Relaxed point defects in LiDyW2O8 (P2/c)

Each is one defect in a periodic cell, named by the atoms that it adds and removes. Nearby atoms may have rearranged, and its site needn't be the most stable one. Unless it was free, the lattice is the bulk crystal's, which may come from another functional.

One O vacancy (Dy8Li8O63W16, charge +2), loosely relaxed in r2SCAN:
95
Lattice="9.9677 -5.8356 -0.0502 -9.9677 -5.8356 0.0502 -0.7409 -5.8356 -9.9655" pbc="T T T"
W 0.517 -16.462 -9.798
W 0.518 -10.682 -9.801
W 5.474 -10.658 -9.82
W -4.452 -10.598 -9.783
O -5.401 -12.257 -8.985
O -0.481 -12.336 -9.001
O 4.581 -12.331 -9.017
O -0.392 -6.47 -8.986
O -2.69 -13.863 -8.902
O 7.005 -11.146 -8.907
O -2.625 -7.999 -8.875
O 2.435 -8.05 -8.949
O 2.423 -13.945 -8.832
O 1.948 -11.299 -8.774
O -7.971 -11.222 -8.773
O -2.974 -11.186 -8.847
O -0.186 -15.328 -8.623
O -5.182 -9.523 -8.569
O -0.157 -9.518 -8.631
O 4.781 -9.521 -8.645
Li 7.908 -9.663 -7.968
Dy -4.372 -13.426 -7.463
Dy 0.721 -13.407 -7.49
Li -1.778 -10.263 -7.519
Li -6.797 -10.215 -7.501
Li 3.142 -10.187 -7.522
Dy -4.335 -7.713 -7.486
Dy 0.805 -7.659 -7.519
O -3.372 -9.557 -6.371
O 1.526 -9.504 -6.351
O 6.544 -9.495 -6.438
O -8.531 -9.589 -6.23
O -0.998 -7.711 -6.161
O -5.59 -11.282 -6.149
O -0.625 -11.222 -6.133
O 4.273 -11.084 -6.104
O 3.927 -8.109 -6.103
O -0.915 -13.904 -6.03
O -3.145 -12.363 -5.972
O -5.956 -7.952 -5.966
O 1.767 -12.314 -5.888
O -3.333 -6.476 -5.914
O 1.763 -6.417 -5.833
W -4.09 -10.686 -5.195
W 5.768 -10.516 -5.205
W 0.813 -10.597 -5.135
W 3.403 -6.961 -4.853
W -1.835 -6.859 -4.852
W -1.597 -12.765 -4.829
W -6.629 -6.827 -4.754
W 1.132 -4.715 -4.828
O -0.282 -5.919 -4.308
O -2.557 -11.09 -4.057
O 2.365 -10.994 -4.016
O -4.721 -9.549 -3.977
O 0.12 -9.449 -3.953
O 5.203 -9.348 -3.988
O 4.924 -6.439 -3.965
O -2.629 -5.171 -4.045
O 2.671 -5.089 -3.938
O -0.159 -12.126 -3.83
O -5.171 -6.154 -3.772
O 7.682 -8.04 -3.672
O 0.409 -3.533 -3.718
O -2.314 -8.019 -3.618
O 2.657 -7.988 -3.611
O -7.249 -7.96 -3.535
Dy -1.487 -10 -2.473
Dy 3.61 -9.937 -2.536
Li -8.937 -7.373 -2.474
Li 6.069 -7.386 -2.517
Dy -1.445 -4.038 -2.466
Li -3.954 -7.113 -2.446
Dy 3.789 -3.886 -2.384
Li 1.261 -7.87 -2.098
O -0.591 -8.051 -1.356
O 4.44 -8.063 -1.362
O -5.422 -7.888 -1.35
O -0.518 -2.197 -1.327
O -2.728 -6.284 -1.151
O 7.275 -6.333 -1.189
O -3.202 -9.554 -1.115
O 1.902 -9.516 -1.102
O -7.707 -6.329 -1.087
O 1.99 -3.785 -1.064
O -3.082 -3.624 -1.052
O 2.193 -6.493 -1.033
O -0.304 -5.243 -0.979
O -0.293 -11.049 -0.935
O 4.621 -5.289 -0.946
O -5.285 -5.178 -0.92
W -1.27 -6.905 -0.179
W 3.731 -6.978 -0.149
W -6.216 -6.848 -0.134
W -1.225 -1.067 -0.149

One O vacancy (Dy8Li8O63W16, charge +1, atomic moments summing to 0.9 μB), loosely relaxed in r2SCAN:
95
Lattice="9.9677 -5.8356 -0.0502 -9.9677 -5.8356 0.0502 -0.7409 -5.8356 -9.9655" pbc="T T T"
W 0.522 -16.47 -9.806
W 0.501 -10.687 -9.77
W 5.475 -10.656 -9.817
W -4.453 -10.617 -9.783
O -5.421 -12.279 -8.994
O -0.468 -12.349 -8.986
O 4.583 -12.338 -9.018
O 2.403 -8.061 -8.961
O -0.391 -6.473 -8.998
O -2.667 -13.892 -8.871
O 2.419 -13.945 -8.873
O 6.984 -11.183 -8.879
O -2.596 -8.026 -8.89
O 1.955 -11.291 -8.773
O -7.974 -11.234 -8.779
O -2.998 -11.232 -8.814
O -0.175 -15.337 -8.626
O -5.148 -9.501 -8.584
O -0.169 -9.525 -8.604
O 4.787 -9.514 -8.646
Li 7.915 -9.678 -7.962
Dy -4.373 -13.4 -7.456
Dy 0.752 -13.424 -7.488
Li -1.798 -10.298 -7.516
Li -6.8 -10.202 -7.502
Li 3.145 -10.126 -7.505
Dy -4.254 -7.666 -7.472
Dy 0.807 -7.607 -7.493
O -3.368 -9.536 -6.351
O 1.514 -9.492 -6.357
O 6.542 -9.467 -6.433
O -8.393 -9.491 -6.29
O -5.562 -11.276 -6.173
O -0.63 -11.207 -6.132
O 4.274 -11.063 -6.104
O 3.894 -8.075 -6.144
O -0.953 -7.613 -6.09
O -0.91 -13.884 -6.044
O -3.138 -12.348 -5.967
O -5.902 -7.908 -5.975
O 1.773 -12.3 -5.894
O -3.288 -6.427 -5.873
O 1.761 -6.419 -5.846
W -4.103 -10.673 -5.186
W 5.775 -10.502 -5.209
W 0.809 -10.584 -5.138
W 1.089 -4.634 -4.939
W -1.599 -12.758 -4.834
W 3.366 -6.965 -4.837
W -6.624 -6.817 -4.766
W -1.78 -6.805 -4.742
O -2.57 -11.086 -4.047
O 2.355 -10.988 -4.02
O -4.76 -9.556 -3.964
O 0.115 -9.425 -3.967
O 5.2 -9.328 -3.992
O 4.909 -6.437 -3.973
O -0.291 -5.929 -4.031
O 2.62 -5.189 -3.987
O -2.654 -5.137 -4.002
O -0.171 -12.095 -3.826
O -5.193 -6.125 -3.754
O 0.337 -3.44 -3.787
O 7.678 -8.033 -3.681
O -7.238 -7.968 -3.561
O -2.331 -8.013 -3.578
O 2.658 -8.039 -3.612
Li -8.983 -7.501 -2.586
Li 6.053 -7.425 -2.574
Dy -1.472 -9.998 -2.488
Dy 3.619 -9.958 -2.545
Dy -1.352 -4.061 -2.514
Li -3.97 -7.184 -2.439
Dy 3.669 -3.972 -2.44
Li 1.268 -7.846 -2.118
O 4.459 -8.063 -1.375
O -5.461 -7.953 -1.366
O -0.573 -8.068 -1.341
O -0.51 -2.193 -1.344
O 7.269 -6.35 -1.184
O -3.145 -9.558 -1.083
O 1.907 -9.522 -1.111
O 2.218 -6.47 -1.055
O -2.753 -6.366 -1.111
O -7.707 -6.334 -1.102
O 1.927 -3.784 -1.063
O -3.04 -3.696 -1.065
O 4.631 -5.266 -0.951
O -0.307 -11.044 -0.93
O -0.334 -5.258 -0.932
O -5.286 -5.199 -0.92
W 3.749 -6.972 -0.166
W -6.225 -6.884 -0.156
W -1.273 -6.934 -0.164
W -1.22 -1.074 -0.164

One Dy vacancy (Dy7Li8O64W16, charge -3), loosely relaxed in r2SCAN:
95
Lattice="9.9677 -5.8356 -0.0502 -9.9677 -5.8356 0.0502 -0.7409 -5.8356 -9.9655" pbc="T T T"
W 0.481 -16.469 -9.823
W 0.515 -10.658 -9.771
W -4.461 -10.624 -9.759
W 5.508 -10.636 -9.84
O -0.411 -12.269 -9.066
O -0.398 -6.535 -9.057
O 2.378 -13.892 -8.968
O -5.381 -12.311 -9.004
O 4.555 -12.314 -9.043
O -2.651 -13.8 -8.86
O 6.95 -11.281 -8.877
O 2.098 -11.104 -8.949
O -2.608 -8.072 -8.891
O 2.376 -7.994 -8.902
O -7.972 -11.171 -8.831
O -2.979 -11.144 -8.795
O -0.285 -15.429 -8.679
O -5.19 -9.498 -8.586
O -0.173 -9.525 -8.57
O 4.811 -9.508 -8.643
Li -7.124 -9.561 -7.746
Li -1.79 -10.179 -7.45
Li 3.174 -10.182 -7.516
Dy -4.266 -7.599 -7.476
Dy 0.692 -7.629 -7.483
Dy -4.319 -13.435 -7.438
Li 8.51 -9.556 -7.214
O 1.559 -9.523 -6.394
O 6.576 -9.498 -6.378
O -3.427 -9.507 -6.321
O 4.364 -11.144 -6.172
O -8.301 -9.592 -6.233
O -5.567 -11.278 -6.089
O 3.993 -8.071 -6.074
O -5.935 -7.965 -6.055
O -0.991 -7.994 -6.063
O -0.613 -5.335 -6.082
O -0.992 -13.888 -5.995
O -0.714 -11.101 -6.016
O -3.173 -12.314 -5.921
O 1.794 -12.268 -5.9
O -3.202 -6.476 -5.911
O 1.782 -6.535 -5.908
W 0.869 -10.656 -5.194
W 5.845 -10.625 -5.207
W -4.124 -10.636 -5.125
W 0.902 -4.798 -5.14
W -1.582 -12.743 -4.832
W -6.653 -6.886 -4.813
W -1.612 -6.891 -4.793
W 3.383 -6.925 -4.829
O -2.595 -11.033 -3.98
O 2.461 -11.012 -4.015
O 5.244 -9.495 -3.952
O 2.471 -5.263 -4.017
O -2.543 -5.22 -4.02
O -4.839 -9.533 -3.91
O 0.302 -9.495 -3.912
O 4.874 -6.382 -3.874
O 0.261 -3.69 -3.867
O -0.111 -12.149 -3.829
O -0.134 -6.383 -3.823
O -5.133 -6.295 -3.849
O -7.3 -8.021 -3.596
O -2.338 -8.021 -3.619
O 2.689 -8.033 -3.622
O 7.652 -7.979 -3.637
Dy -1.371 -9.92 -2.531
Dy 3.576 -9.892 -2.513
Li -8.931 -7.431 -2.484
Li 1.087 -7.428 -2.465
Li -3.921 -7.294 -2.476
Li 6.046 -7.314 -2.524
Dy -1.453 -4.058 -2.485
Dy 3.497 -4.084 -2.468
O -0.545 -8.02 -1.354
O 4.439 -7.978 -1.413
O -0.565 -2.197 -1.378
O -5.505 -8.021 -1.33
O 7.218 -6.381 -1.176
O 2.234 -6.315 -1.167
O 1.862 -9.525 -1.13
O -7.709 -6.383 -1.126
O -2.71 -6.292 -1.102
O 1.824 -3.661 -1.087
O -0.346 -11.099 -0.981
O -3.003 -9.533 -1.038
O -0.335 -5.176 -0.984
O 4.72 -5.198 -1.019
O -3.122 -3.656 -1.048
O -5.301 -5.219 -0.929
W -6.23 -6.89 -0.156
W 3.705 -6.909 -0.165
W -1.259 -1.089 -0.17
W -1.191 -6.885 -0.137

One Dy vacancy (Dy7Li8O64W16, charge -2, atomic moments summing to 0.9 μB), loosely relaxed in r2SCAN:
95
Lattice="9.9677 -5.8356 -0.0502 -9.9677 -5.8356 0.0502 -0.7409 -5.8356 -9.9655" pbc="T T T"
W 0.45 -16.449 -9.81
W 5.488 -10.651 -9.839
W -4.506 -10.603 -9.753
W 0.621 -10.581 -9.793
O -0.484 -12.201 -9.091
O -5.4 -12.297 -9.011
O 4.532 -12.333 -9.036
O -0.418 -6.51 -9.043
O 2.308 -13.873 -8.943
O 6.915 -11.325 -8.859
O 2.121 -11.073 -8.907
O -2.591 -8.1 -8.896
O 2.363 -7.978 -8.904
O -2.674 -13.844 -8.842
O -7.999 -11.156 -8.823
O -3.013 -11.181 -8.828
O -0.288 -15.375 -8.676
O -5.193 -9.457 -8.591
O -0.133 -9.501 -8.592
O 4.812 -9.513 -8.639
Li -7.139 -9.565 -7.755
Li -1.79 -10.179 -7.495
Li 3.195 -10.147 -7.464
Dy -4.22 -7.562 -7.47
Dy 0.696 -7.579 -7.462
Dy -4.384 -13.427 -7.406
Li 8.507 -9.608 -7.185
O -3.411 -9.526 -6.354
O 1.531 -9.502 -6.405
O 6.562 -9.478 -6.353
O 4.388 -11.15 -6.169
O -8.309 -9.547 -6.219
O -5.525 -11.335 -6.114
O -0.711 -11.128 -6.058
O -5.914 -7.969 -6.083
O -0.584 -5.331 -6.064
O -0.923 -13.907 -6.025
O 3.965 -8.104 -6.048
O -0.978 -7.978 -6.04
O -3.141 -12.349 -5.944
O 1.815 -12.254 -5.947
O -3.18 -6.459 -5.879
O 1.802 -6.506 -5.892
W -4.086 -10.66 -5.154
W 0.859 -10.658 -5.218
W 5.851 -10.615 -5.179
W 0.932 -4.781 -5.131
W -1.549 -12.776 -4.871
W -6.633 -6.885 -4.847
W -1.595 -6.878 -4.767
W 3.396 -6.927 -4.806
O 2.451 -11.025 -4.051
O -2.574 -11.054 -4.011
O -4.799 -9.542 -3.95
O -2.526 -5.196 -3.998
O 2.512 -5.245 -4.017
O -0.094 -12.157 -3.868
O 0.285 -9.511 -3.93
O 5.23 -9.501 -3.917
O 4.9 -6.398 -3.877
O -5.128 -6.304 -3.86
O -0.133 -6.357 -3.774
O 0.31 -3.688 -3.83
O 7.708 -8.028 -3.665
O -7.277 -8.018 -3.625
O -2.325 -8.017 -3.603
O 2.682 -8.015 -3.593
Dy -1.382 -9.945 -2.556
Dy 3.523 -9.906 -2.519
Li -8.916 -7.401 -2.518
Li 6.053 -7.4 -2.531
Li -3.958 -7.305 -2.526
Dy -1.41 -4.044 -2.494
Dy 3.57 -4.046 -2.51
Li 1.078 -7.416 -2.427
O 4.401 -8.011 -1.381
O -0.548 -2.2 -1.375
O -5.512 -7.996 -1.337
O -0.593 -8.035 -1.34
O 7.201 -6.413 -1.17
O 1.819 -9.515 -1.133
O -7.719 -6.36 -1.136
O -2.778 -6.358 -1.134
O 2.207 -6.29 -1.109
O -3.102 -3.699 -1.067
O 1.884 -3.601 -1.094
O -0.378 -11.09 -0.965
O -3.008 -9.558 -1.035
O 4.697 -5.192 -1.006
O -5.329 -5.189 -0.917
O -0.308 -5.248 -0.872
W -6.252 -6.873 -0.161
W -1.334 -6.937 -0.162
W -1.268 -1.095 -0.17
W 3.698 -6.928 -0.14

One W vacancy (Dy8Li8O64W15, charge -6), loosely relaxed in r2SCAN:
95
Lattice="9.9677 -5.8356 -0.0502 -9.9677 -5.8356 0.0502 -0.7409 -5.8356 -9.9655" pbc="T T T"
W 5.538 -10.731 -9.91
W -4.547 -10.493 -9.758
W 0.523 -10.526 -9.837
O -5.243 -12.281 -9.052
O 2.356 -8.242 -9.145
O 2.187 -13.885 -8.963
O -0.452 -12.164 -9.018
O -2.759 -13.656 -8.928
O 4.341 -12.277 -8.931
O 2.006 -11.123 -8.918
O -2.972 -10.993 -8.872
O -2.78 -8.208 -8.815
O -0.671 -6.627 -8.762
O 6.849 -11.382 -8.721
O 4.877 -9.554 -8.676
O -0.154 -9.405 -8.643
O -0.508 -15.181 -8.478
O -7.729 -11.634 -8.545
O -5.291 -9.458 -8.515
Li 8.617 -10.761 -7.92
Li -1.953 -9.648 -7.804
Li 3.313 -10.34 -7.658
Dy 0.384 -13.737 -7.585
Dy 0.954 -7.449 -7.616
Dy -4.283 -7.474 -7.49
Dy -4.335 -13.492 -7.427
Li -6.842 -10.277 -7.403
O 1.688 -9.561 -6.598
O -3.343 -9.448 -6.321
O -0.541 -11.358 -6.237
O 4.444 -11.277 -6.195
O -8.359 -9.512 -6.192
O 6.444 -9.435 -6.237
O 1.878 -12.397 -6.072
O -5.494 -11.171 -6.075
O 3.96 -7.954 -6.077
O -0.824 -7.918 -6.13
O -5.9 -8.09 -6.034
O -0.562 -5.293 -6.014
O -3.136 -12.324 -5.896
O -3.106 -6.466 -5.906
O -0.983 -13.923 -5.807
O 1.833 -6.429 -5.829
W 0.962 -10.686 -5.425
W -3.977 -10.598 -5.129
W 5.846 -10.649 -5.098
W 0.917 -4.776 -5.032
W -6.578 -6.928 -4.855
W -1.511 -6.891 -4.851
W 3.458 -6.816 -4.761
W -1.583 -12.7 -4.685
O 0.204 -9.525 -4.333
O 2.492 -11.029 -4.195
O -2.395 -10.94 -4.045
O -2.508 -5.19 -4.014
O 2.579 -5.129 -3.964
O -4.676 -9.513 -3.891
O -5.055 -6.438 -3.891
O 5 -6.359 -3.871
O -0.044 -12.157 -3.831
O 5.081 -9.65 -3.844
O -0.036 -6.375 -3.82
O 0.212 -3.718 -3.77
O -2.211 -8.001 -3.655
O -7.311 -7.985 -3.622
O 2.767 -7.956 -3.617
O 7.62 -7.925 -3.509
Dy -0.817 -9.74 -2.364
Li 1.137 -7.463 -2.373
Li -3.89 -7.212 -2.401
Dy -1.554 -4.043 -2.392
Dy 3.699 -3.782 -2.414
Dy 3.129 -9.945 -2.343
Li 6.037 -7.59 -2.247
Li -9.059 -7.117 -2.214
O 1.237 -9.357 -1.917
O 4.294 -8.017 -1.352
O -0.668 -7.75 -1.371
O -5.363 -7.885 -1.3
O -7.551 -6.281 -1.261
O -2.711 -6.046 -1.208
O 1.889 -3.636 -1.175
O -0.57 -2.333 -1.227
O -0.627 -11.399 -1.068
O 2.145 -6.312 -1.116
O -3.264 -3.503 -1.076
O -2.851 -9.68 -1.038
O 4.657 -5.195 -0.997
O -0.309 -5.072 -0.955
O 6.962 -6.568 -0.888
O -5.367 -5.063 -0.843
W 3.617 -6.896 -0.142
W -1.29 -6.693 -0.114
W -1.236 -1.126 -0.061
W -6.301 -6.77 -0.041

One W vacancy (Dy8Li8O64W15, charge -5, atomic moments summing to 0.8 μB), loosely relaxed in r2SCAN:
95
Lattice="9.9677 -5.8356 -0.0502 -9.9677 -5.8356 0.0502 -0.7409 -5.8356 -9.9655" pbc="T T T"
W 5.518 -10.74 -9.91
W -4.553 -10.504 -9.767
W 0.524 -10.521 -9.836
O -5.253 -12.295 -9.057
O 2.351 -8.239 -9.137
O -0.447 -12.167 -9.015
O 2.106 -13.885 -8.928
O -2.643 -13.707 -8.854
O 4.321 -12.296 -8.914
O 1.978 -11.142 -8.878
O -2.987 -11.028 -8.858
O -2.758 -8.211 -8.816
O -0.673 -6.584 -8.771
O 6.84 -11.385 -8.722
O 4.878 -9.557 -8.675
O -7.754 -11.615 -8.563
O -0.154 -9.397 -8.646
O -0.545 -15.114 -8.521
O -5.287 -9.453 -8.532
Li 8.577 -10.8 -7.891
Li -1.943 -9.659 -7.794
Li 3.318 -10.33 -7.641
Dy 0.946 -7.441 -7.622
Dy -4.267 -7.482 -7.491
Dy -4.328 -13.487 -7.442
Dy 0.439 -13.466 -7.446
Li -6.84 -10.27 -7.414
O 1.707 -9.552 -6.577
O -0.457 -11.428 -6.306
O -3.328 -9.441 -6.319
O 4.449 -11.281 -6.181
O -8.403 -9.462 -6.237
O 6.441 -9.425 -6.236
O 1.927 -12.399 -6.09
O -5.489 -11.149 -6.073
O -0.818 -7.907 -6.127
O 3.968 -7.932 -6.082
O -5.875 -8.108 -6.021
O -0.563 -5.28 -6.039
O -1.037 -13.945 -5.87
O -3.133 -12.317 -5.907
O -3.102 -6.455 -5.908
O 1.834 -6.402 -5.848
W 0.995 -10.69 -5.414
W -3.97 -10.598 -5.139
W 5.851 -10.637 -5.096
W 0.92 -4.751 -5.065
W -1.513 -6.881 -4.85
W -6.532 -6.941 -4.841
W 3.453 -6.806 -4.764
W -1.59 -12.721 -4.694
O 0.167 -9.561 -4.354
O 2.497 -11.043 -4.195
O -2.368 -10.966 -4.062
O -2.506 -5.181 -4.014
O 2.576 -5.105 -3.991
O -0.028 -12.205 -3.881
O -4.641 -9.525 -3.873
O -5.027 -6.452 -3.879
O 4.993 -6.359 -3.867
O 5.066 -9.656 -3.839
O -0.045 -6.34 -3.826
O 0.223 -3.695 -3.797
O -2.202 -7.997 -3.654
O -7.291 -7.991 -3.625
O 2.751 -7.945 -3.624
O 7.624 -7.943 -3.521
Dy -0.847 -9.732 -2.376
Li 1.14 -7.452 -2.375
Li -3.881 -7.244 -2.399
Dy -1.52 -4.049 -2.405
Dy 3.709 -3.803 -2.419
Dy 3.116 -9.946 -2.338
Li 6.011 -7.599 -2.251
Li -9.063 -7.107 -2.216
O 1.213 -9.36 -1.931
O 4.265 -8.045 -1.309
O -5.379 -7.894 -1.301
O -0.679 -7.757 -1.347
O -7.554 -6.276 -1.27
O -2.725 -6.088 -1.185
O 1.896 -3.644 -1.175
O -0.564 -2.333 -1.228
O -0.644 -11.397 -1.088
O 2.146 -6.31 -1.102
O -3.242 -3.53 -1.083
O -2.872 -9.687 -1.037
O 4.635 -5.218 -0.978
O 6.953 -6.583 -0.879
O -0.315 -5.088 -0.938
O -5.369 -5.067 -0.844
W 3.594 -6.914 -0.109
W -1.302 -6.696 -0.096
W -1.241 -1.127 -0.069
W -6.309 -6.775 -0.047

One interstitial O atom (Dy8Li8O65W16, charge -2), loosely relaxed in r2SCAN:
97
Lattice="9.9677 -5.8356 -0.0502 -9.9677 -5.8356 0.0502 -0.7409 -5.8356 -9.9655" pbc="T T T"
W 0.564 -16.487 -9.88
W 0.517 -10.502 -9.865
W 5.54 -10.455 -9.871
O 1.48 -13.566 -9.849
W -4.449 -10.628 -9.81
O 4.842 -12.146 -9.189
O 7.137 -10.911 -9.057
O -0.418 -6.473 -9.072
O -5.344 -12.316 -9.006
O -0.448 -12.175 -8.95
O -2.932 -11.063 -8.856
O 2.008 -11.042 -8.857
O -2.814 -7.79 -8.893
O -2.678 -13.733 -8.807
O -7.923 -11.158 -8.821
O 2.38 -7.97 -8.8
O -0.149 -15.356 -8.701
O -5.185 -9.597 -8.567
O -0.227 -9.459 -8.598
O 4.789 -9.41 -8.636
O 3.15 -13.394 -8.224
Dy 0.987 -13.486 -7.684
Li 8.22 -10.023 -7.608
Li 3.144 -10.04 -7.46
Dy -4.648 -7.644 -7.455
Dy 0.59 -7.611 -7.466
Dy -4.404 -13.423 -7.364
Li -6.735 -10.389 -7.422
Li -1.786 -10.13 -7.416
O 6.578 -9.538 -6.46
O -8.36 -9.571 -6.357
O -3.513 -9.527 -6.295
O 1.515 -9.478 -6.338
O -5.533 -11.392 -6.16
O 4.35 -11.217 -6.178
O -0.579 -5.425 -6.244
O -0.801 -13.814 -6.131
O -0.661 -11.134 -6.071
O -1.078 -8.079 -6.086
O -3.114 -12.352 -5.954
O 3.912 -8.159 -6.037
O 1.802 -6.538 -5.971
O 1.785 -12.296 -5.881
O -3.27 -6.523 -5.946
O -5.934 -8.063 -5.707
W 5.859 -10.651 -5.271
W 0.873 -4.857 -5.233
W -4.11 -10.7 -5.108
W 0.838 -10.595 -5.126
W -1.523 -12.766 -4.893
W -1.678 -6.954 -4.819
W 3.358 -6.968 -4.798
W -6.676 -6.858 -4.644
O -2.534 -11.07 -4.05
O -2.533 -5.232 -4.091
O 2.485 -5.238 -4.137
O 2.415 -10.945 -3.999
O 5.322 -9.457 -4.032
O -0.173 -6.389 -3.954
O 0.225 -3.776 -3.956
O -0.1 -12.173 -3.852
O -4.863 -9.69 -3.855
O 0.15 -9.491 -3.908
O 4.903 -6.483 -3.924
O 7.733 -8.052 -3.747
O -5.201 -6.179 -3.729
O -2.375 -8.049 -3.606
O 2.674 -8.021 -3.546
O -7.401 -7.948 -3.445
Dy 3.746 -9.892 -2.564
Dy -1.481 -9.951 -2.459
Dy -1.481 -4.089 -2.512
Li 6.064 -7.253 -2.445
Dy 3.374 -4.108 -2.42
Li -8.953 -7.376 -2.316
Li -3.781 -7.607 -2.189
Li 1.443 -7.614 -1.768
O 1.951 -9.663 -1.251
O -5.555 -8.066 -1.281
O 4.46 -7.911 -1.293
O 7.331 -6.101 -1.325
O 2.39 -5.825 -1.284
O -0.683 -2.184 -1.336
O -3.142 -9.289 -1.152
O -0.521 -8.011 -1.231
O -2.674 -6.26 -1.118
O -3.18 -3.626 -1.111
O -0.224 -11.074 -1.048
O -7.724 -6.423 -1.032
O -0.285 -5.159 -0.985
O 4.728 -5.125 -1.001
O 1.752 -3.362 -1.03
O -5.305 -5.257 -0.922
W -1.287 -0.969 -0.178
W -6.221 -6.924 -0.1
W -1.202 -6.84 -0.074
W 3.765 -6.784 -0.061

One interstitial O atom (Dy8Li8O65W16, charge -1, atomic moments summing to 0.9 μB), loosely relaxed in r2SCAN:
97
Lattice="9.9677 -5.8356 -0.0502 -9.9677 -5.8356 0.0502 -0.7409 -5.8356 -9.9655" pbc="T T T"
W 0.548 -16.47 -9.879
W 5.565 -10.44 -9.86
W -4.448 -10.64 -9.801
W 0.505 -10.522 -9.815
O 1.554 -13.613 -9.721
O 4.773 -12.121 -9.105
O -0.412 -6.459 -9.076
O -5.361 -12.32 -9.009
O -0.44 -12.197 -8.96
O 7.12 -10.93 -9.022
O -2.779 -7.808 -8.879
O -2.649 -13.767 -8.84
O -7.932 -11.139 -8.839
O -2.945 -11.12 -8.839
O 2.009 -11.059 -8.843
O 2.351 -7.966 -8.818
O -0.156 -15.344 -8.694
O -5.151 -9.588 -8.559
O -0.243 -9.461 -8.586
O 4.805 -9.389 -8.645
O 3.065 -13.525 -8.326
Dy 0.875 -13.442 -7.583
Li 8.23 -10.053 -7.56
Li 3.164 -9.966 -7.466
Dy 0.584 -7.585 -7.459
Dy -4.35 -13.397 -7.39
Li -6.757 -10.312 -7.432
Li -1.81 -10.142 -7.398
Dy -4.558 -7.658 -7.441
O 6.576 -9.52 -6.451
O -8.385 -9.549 -6.346
O -3.489 -9.513 -6.286
O 1.528 -9.474 -6.344
O 4.351 -11.208 -6.166
O -0.576 -5.431 -6.236
O -0.856 -13.825 -6.093
O -5.543 -11.341 -6.143
O -0.644 -11.15 -6.081
O -1.066 -8.077 -6.07
O 3.949 -8.126 -6.065
O -3.257 -6.513 -5.952
O 1.81 -6.525 -5.973
O -3.124 -12.326 -5.933
O 1.784 -12.298 -5.883
O -5.951 -8.052 -5.78
W 5.859 -10.636 -5.267
W 0.871 -4.846 -5.218
W -4.119 -10.674 -5.099
W 0.85 -10.592 -5.141
W -1.55 -12.752 -4.851
W 3.368 -6.959 -4.821
W -1.669 -6.941 -4.817
W -6.659 -6.871 -4.655
O -2.536 -5.222 -4.092
O 2.472 -5.238 -4.125
O -2.542 -11.061 -4.028
O 2.421 -10.974 -4.008
O 5.297 -9.466 -4.018
O 0.221 -3.754 -3.955
O 0.179 -9.483 -3.915
O -0.17 -6.37 -3.935
O 4.892 -6.449 -3.914
O -0.113 -12.162 -3.839
O -4.857 -9.647 -3.848
O 7.701 -8.035 -3.707
O -5.188 -6.219 -3.732
O -2.369 -8.037 -3.606
O 2.688 -8.031 -3.578
O -7.38 -7.976 -3.468
Dy 3.712 -9.919 -2.562
Dy -1.455 -9.925 -2.48
Li 6.104 -7.287 -2.519
Dy -1.468 -4.1 -2.508
Dy 3.383 -4.128 -2.432
Li -8.945 -7.368 -2.345
Li -3.826 -7.589 -2.25
Li 1.394 -7.664 -1.979
O 1.909 -9.621 -1.262
O -5.566 -8.067 -1.283
O -0.499 -8.009 -1.272
O 4.48 -7.898 -1.29
O 7.291 -6.138 -1.275
O 2.395 -5.959 -1.259
O -0.66 -2.183 -1.341
O -3.12 -9.296 -1.142
O -7.724 -6.396 -1.059
O -2.676 -6.282 -1.13
O -3.151 -3.645 -1.092
O -0.258 -11.063 -1.035
O -0.285 -5.172 -0.971
O 4.73 -5.111 -0.982
O 1.777 -3.443 -1.027
O -5.302 -5.247 -0.921
W -1.281 -0.981 -0.184
W -6.234 -6.919 -0.109
W -1.206 -6.856 -0.112
W 3.829 -6.74 -0.097
